Relaxed surfaces of RhSbBi (P21/c)

Miller indices refer to the conventional cell with roughly a = 6.8 Å, b = 6.7 Å, c = 6.9 Å, beta = 117.3°. A slab's termination, or an adsorbate's site, needn't be the most stable one. Unless it was free, the lattice is the bulk crystal's, which may come from another functional.

A (100) slab (8 Bi, 8 Rh and 8 Sb atoms), relaxed in RPBE:
24
Lattice="6.8287 0 0 0 6.9677 0 0 0 25.0046" pbc="T T F"
Bi 4.405 1.695 7.308
Bi 5.838 5.179 7.308
Rh 0.002 2.758 8.166
Rh 3.412 6.242 8.166
Sb 0.956 0.297 8.389
Sb 2.458 3.781 8.389
Sb 4.392 0.157 10.361
Sb 5.851 3.641 10.361
Rh 6.796 1.174 10.734
Rh 3.447 4.658 10.734
Bi 2.465 2.149 11.591
Bi 0.95 5.633 11.591
Bi 5.879 1.335 13.413
Bi 4.364 4.819 13.413
Rh 3.381 2.31 14.271
Rh 0.033 5.794 14.271
Sb 0.978 3.327 14.643
Sb 2.436 6.811 14.643
Sb 4.371 3.187 16.616
Sb 5.872 6.671 16.616
Rh 3.416 0.726 16.838
Rh 6.827 4.21 16.838
Bi 0.99 1.788 17.696
Bi 2.424 5.272 17.696

A (100) slab with H added as an adsorbate (8 Bi, 1 H, 8 Rh and 8 Sb atoms), relaxed in RPBE with the first 16 atoms held:
25
Lattice="6.8287 0 0 0 6.9677 0 0 0 25.0046" pbc="T T F"
Bi 4.405 1.695 6.058
Bi 5.838 5.179 6.058
Rh 0.002 2.758 6.916
Rh 3.412 6.242 6.916
Sb 0.956 0.297 7.139
Sb 2.458 3.781 7.139
Sb 4.392 0.157 9.111
Sb 5.851 3.641 9.111
Rh 6.796 1.174 9.484
Rh 3.447 4.658 9.484
Bi 2.465 2.149 10.341
Bi 0.95 5.633 10.341
Bi 5.879 1.335 12.163
Bi 4.364 4.819 12.163
Rh 3.381 2.31 13.021
Rh 0.033 5.794 13.021
Sb 0.982 3.32 13.423
Sb 2.437 6.804 13.417
Sb 5.899 6.751 15.342
Sb 4.362 3.254 15.369
Rh 6.818 4.267 15.59
Rh 3.453 0.854 15.665
Bi 2.376 5.329 16.399
Bi 0.965 1.839 16.518
H 3.874 0.981 17.206

A (100) slab with H added as an adsorbate (8 Bi, 1 H, 8 Rh and 8 Sb atoms), relaxed in RPBE with the first 16 atoms held:
25
Lattice="6.8287 0 0 0 6.9677 0 0 0 25.0046" pbc="T T F"
Bi 4.405 1.695 6.058
Bi 5.838 5.179 6.058
Rh 0.002 2.758 6.916
Rh 3.412 6.242 6.916
Sb 0.956 0.297 7.139
Sb 2.458 3.781 7.139
Sb 4.392 0.157 9.111
Sb 5.851 3.641 9.111
Rh 6.796 1.174 9.484
Rh 3.447 4.658 9.484
Bi 2.465 2.149 10.341
Bi 0.95 5.633 10.341
Bi 5.879 1.335 12.163
Bi 4.364 4.819 12.163
Rh 3.381 2.31 13.021
Rh 0.033 5.794 13.021
Sb 2.449 6.79 13.323
Sb 0.971 3.347 13.421
H 1.882 1.389 15.226
Sb 4.32 3.159 15.399
Sb 5.807 6.642 15.367
Rh 3.34 0.68 15.583
Rh 6.764 4.164 15.611
Bi 2.359 5.206 16.428
Bi 0.684 1.778 16.794
